Relaxed crystal structures

Mn4N3 (I4/mmm), relaxed in r2SCAN:
{"group": "I4/mmm", "cell": {"a": 4.171, "c": 8.139}, "sites": [["Mn", "4c", 0, 0.5, 0], ["Mn", "4e", 0, 0, 0.248], ["N", "2a", 0, 0, 0], ["N", "4d", 0, 0.5, 0.25]]}
